Relaxed structures: R3m InSe(0001) on P-1 In4Sn3O12(001)

8 cells of InSe(0001) on 3 of In4Sn3O12(001), with [1-210] along [110]; the film is strained by +2.3% and −0.1% in the plane and −0.7% along its normal. The learned potential PET-MAD placed the film on the substrate, for up to three pairs of terminations. DFT then relaxed up to 6 Å on each side of the interface, with the rest of the substrate held and the rest of the film rigid, and the same atoms of each slab alone.

The interface (In96O144Se48Sn36), relaxed in r2SCAN+rVV10:
324
Lattice="5.1666 6.1835 0 -13.3661 6.1835 0 0 0 61.44" pbc="T T F"
O -7.908 5.146 6.817
O -1.73 5.146 6.817
O -8.919 11.33 6.817
O -11.56 6.696 7.072
O -5.382 6.696 7.072
O 0.795 6.696 7.072
In -9.637 5.996 7.205
In -3.459 5.996 7.205
In 2.718 5.996 7.205
O -2.271 2.102 7.618
O -9.46 8.286 7.618
O -3.282 8.286 7.618
Sn -4.256 2.302 7.993
Sn 1.922 2.302 7.993
Sn -5.267 8.485 7.993
O -4.709 4.237 8.143
O 1.469 4.237 8.143
O -5.72 10.421 8.143
In -6.693 5.463 8.434
In -0.515 5.463 8.434
In -7.704 11.647 8.434
O 0.368 1.51 9.013
O -6.821 7.693 9.013
O -0.643 7.693 9.013
O -9.058 6.157 9.287
O -2.88 6.157 9.287
O 3.297 6.157 9.287
Sn -1.524 1.959 9.532
Sn -8.713 8.143 9.532
Sn -2.535 8.143 9.532
O -7.365 3.924 9.886
O -1.188 3.924 9.886
O -8.376 10.108 9.886
O -3.507 2.463 9.993
O -10.696 8.646 9.993
O -4.518 8.646 9.993
In -3.836 4.613 10.287
In 2.342 4.613 10.287
In -4.847 10.797 10.287
O -11.844 5.729 10.503
O -5.666 5.729 10.503
O 0.511 5.729 10.503
In -12.052 7.653 11.355
In -5.874 7.653 11.355
In 0.304 7.653 11.355
O -0.84 1.75 11.465
O -8.028 7.933 11.465
O -1.851 7.933 11.465
Sn -6.798 4.428 11.827
Sn -0.62 4.428 11.827
Sn -7.809 10.612 11.827
O -8.795 5.096 11.947
O -2.617 5.096 11.947
O 3.561 5.096 11.947
O -4.955 3.585 11.992
O 1.222 3.585 11.992
O -5.966 9.768 11.992
O -3.315 1.538 12.944
O -10.503 7.721 12.944
O -4.326 7.721 12.944
O -12.842 6.21 12.99
O -6.664 6.21 12.99
O -0.486 6.21 12.99
Sn -1.483 0.689 13.092
Sn -8.671 6.873 13.092
Sn -2.494 6.873 13.092
O -7.43 3.447 13.538
O -1.253 3.447 13.538
O -8.441 9.631 13.538
In -3.426 3.617 13.602
In 2.752 3.617 13.602
In -4.437 9.801 13.602
O -9.826 5.559 14.372
O -3.649 5.559 14.372
O 2.529 5.559 14.372
In -11.687 6.755 14.684
In -5.51 6.755 14.684
In 0.668 6.755 14.684
O -4.77 2.712 14.949
O 1.407 2.712 14.949
O -5.781 8.895 14.949
O -0.872 1.214 15.018
O -8.061 7.397 15.018
O -1.883 7.397 15.018
Sn -6.68 3.192 15.458
Sn -0.502 3.192 15.458
Sn -7.691 9.376 15.458
O -6.454 5.202 15.837
O -0.277 5.202 15.837
O -7.465 11.385 15.837
O -2.438 3.563 16.083
O -9.626 9.746 16.083
O -3.449 9.746 16.083
In -8.811 5.768 16.272
In -2.633 5.768 16.272
In 3.545 5.768 16.272
O -10.654 7.008 16.591
O -4.476 7.008 16.591
O 1.702 7.008 16.591
O -5.862 2.927 17.344
O 0.315 2.927 17.344
O -6.873 9.111 17.344
Sn -3.774 2.673 17.397
Sn -10.963 8.856 17.397
Sn -4.785 8.856 17.397
In -11.936 5.586 17.88
In -5.759 5.586 17.88
In 0.419 5.586 17.88
O -10.047 4.69 18.057
O -3.869 4.69 18.057
O 2.308 4.69 18.057
O -7.839 6.209 18.061
O -1.661 6.209 18.061
O 4.517 6.209 18.061
O -2.318 2.848 18.958
O -11.715 7.512 18.954
O -5.538 7.512 18.954
O 0.64 7.512 18.954
O -9.507 9.031 18.958
O -3.329 9.031 18.958
In -0.429 1.951 19.135
In -7.617 8.135 19.135
In -1.44 8.135 19.135
Sn -8.591 4.865 19.617
Sn -2.413 4.865 19.617
Sn 3.765 4.865 19.617
O -6.503 4.611 19.671
O -0.325 4.611 19.671
O -7.514 10.794 19.671
O -8.9 6.713 20.423
O -2.722 6.713 20.423
O 3.455 6.713 20.423
In -3.554 1.77 20.743
In -10.743 7.953 20.743
In -4.565 7.953 20.743
O -3.75 3.975 20.932
O 2.428 3.975 20.932
O -4.761 10.158 20.932
O 0.267 2.336 21.178
O -6.922 8.519 21.178
O -0.744 8.519 21.178
Sn -5.685 4.346 21.556
Sn 0.493 4.346 21.556
Sn -6.696 10.529 21.556
O -11.493 6.324 21.997
O -5.316 6.324 21.997
O 0.862 6.324 21.997
O -7.595 4.826 22.066
O -1.417 4.826 22.066
O -8.606 11.009 22.066
In -0.678 0.782 22.331
In -7.866 6.966 22.331
In -1.689 6.966 22.331
O -2.539 1.979 22.643
O -9.727 8.162 22.643
O -3.55 8.162 22.643
In -2.762 3.92 23.413
In -9.95 10.104 23.413
In -3.773 10.104 23.413
O -4.935 4.09 23.477
O 1.243 4.09 23.477
O -5.946 10.274 23.477
Sn -10.882 6.848 23.923
Sn -4.705 6.848 23.923
Sn 1.473 6.848 23.923
O 0.477 1.328 24.025
O -6.712 7.511 24.025
O -0.534 7.511 24.025
O -9.05 6 24.07
O -2.873 6 24.07
O 3.305 6 24.07
O -3.577 2.446 25.05
O -7.42 3.954 25.041
O -1.241 3.951 25.043
O -10.766 8.636 25.044
O -4.588 8.631 25.046
O -8.428 10.144 25.035
Sn -5.578 3.108 25.179
Sn 0.602 3.107 25.183
Sn -6.588 9.295 25.177
O -5.343 5.781 25.535
O 0.835 5.792 25.547
O -11.515 5.814 25.556
In -7.506 6.064 25.671
In -1.327 6.06 25.662
In 4.859 6.067 25.661
O -0.533 1.805 26.518
O -7.729 7.998 26.502
O -1.549 7.982 26.5
In -2.375 2.911 26.731
In -9.57 9.111 26.723
In -3.388 9.112 26.725
O -8.877 5.083 27.033
O -2.709 5.073 27.019
O 3.488 5.086 27.022
O -5.003 3.599 27.114
O 1.186 3.601 27.114
O -6.016 9.811 27.097
Sn -10.837 5.585 27.498
Sn -4.687 5.567 27.473
Sn 1.501 5.565 27.482
O -10.502 7.573 27.745
O -4.352 7.554 27.707
O 1.832 7.554 27.737
O -6.581 5.998 27.948
O -12.735 6.007 27.994
O -0.399 5.974 27.982
In -0.535 8.231 28.525
In -6.717 8.262 28.518
In 0.507 2.06 28.561
O -2.511 9.481 28.843
O -1.535 3.292 28.895
O -8.688 9.485 28.879
Sn -8.108 5.225 29.036
Sn -1.983 5.226 29.001
Sn 4.237 5.234 29.009
O -3.972 5.424 29.396
O 2.251 5.416 29.383
O -10.083 5.481 29.414
In -2.759 1.503 29.825
O -1.892 7.045 29.828
In -9.884 7.74 29.838
In -3.809 7.756 29.784
O -0.81 0.84 29.918
O -7.933 7.018 29.917
O -5.494 8.754 30.078
O -4.552 2.239 30.212
O 1.701 2.357 30.193
Se 0.131 2.837 32.544
Se -7.791 4.328 32.482
Se -6.636 11.313 32.469
Se -3.747 3.641 32.592
Se 2.74 5.953 32.659
Se -1.178 6.645 32.662
Se -5.131 7.369 32.66
Se -9.217 8.247 32.685
In -4.862 9.775 33.745
In -5.956 2.817 33.772
In -7.403 6.614 33.788
In -11.51 7.439 33.775
In -8.79 10.628 33.841
In -2.013 2.11 33.889
In 0.554 5.08 33.878
In -3.352 5.871 33.934
In -2.028 2.038 36.644
In -6.009 2.814 36.591
In 0.559 5.123 36.638
In -7.414 6.664 36.607
In -11.417 7.445 36.592
In -4.83 9.771 36.581
In -8.819 10.543 36.632
In -3.423 5.896 36.665
Se 0.185 2.808 37.859
Se -3.802 3.581 37.859
Se -7.79 4.354 37.859
Se 2.769 5.9 37.859
Se -1.219 6.673 37.859
Se -5.206 7.446 37.859
Se -9.194 8.219 37.859
Se -6.61 11.311 37.859
Se -0.203 0.485 40.951
Se 2.381 3.577 40.951
Se -1.607 4.349 40.951
Se -5.594 5.122 40.951
Se -9.581 5.895 40.951
Se 0.977 7.441 40.951
Se -3.011 8.214 40.951
Se -6.998 8.987 40.951
In 0.172 2.804 42.195
In -3.816 3.577 42.195
In -7.803 4.35 42.195
In 2.755 5.896 42.195
In -1.232 6.669 42.195
In -5.22 7.442 42.195
In -9.207 8.215 42.195
In -6.624 11.306 42.195
In 0.167 2.81 44.986
In -3.82 3.583 44.986
In -7.808 4.356 44.986
In 2.75 5.902 44.986
In -1.237 6.675 44.986
In -5.224 7.448 44.986
In -9.212 8.221 44.986
In -6.628 11.312 44.986
Se -0.208 0.489 46.229
Se 2.376 3.581 46.229
Se -1.612 4.354 46.229
Se -5.599 5.127 46.229
Se -9.587 5.9 46.229
Se 0.971 7.446 46.229
Se -3.016 8.219 46.229
Se -7.003 8.992 46.229
Se -2 2.031 49.321
Se -5.987 2.804 49.321
Se 0.584 5.122 49.321
Se -3.404 5.895 49.321
Se -7.391 6.668 49.321
Se -11.378 7.441 49.321
Se -4.808 9.76 49.321
Se -8.795 10.533 49.321
In -0.221 0.485 50.565
In 2.362 3.577 50.565
In -1.625 4.35 50.565
In -5.613 5.123 50.565
In -9.6 5.896 50.565
In 0.958 7.442 50.565
In -3.029 8.215 50.565
In -7.017 8.988 50.565
In -0.227 0.493 53.357
In 2.356 3.585 53.357
In -1.631 4.358 53.357
In -5.619 5.131 53.357
In -9.606 5.904 53.357
In 0.952 7.449 53.357
In -3.035 8.222 53.357
In -7.023 8.995 53.357
Se -2.005 2.036 54.605
Se -5.993 2.809 54.605
Se 0.578 5.128 54.605
Se -3.409 5.901 54.605
Se -7.397 6.674 54.605
Se -11.384 7.447 54.605
Se -4.814 9.765 54.605
Se -8.801 10.538 54.605
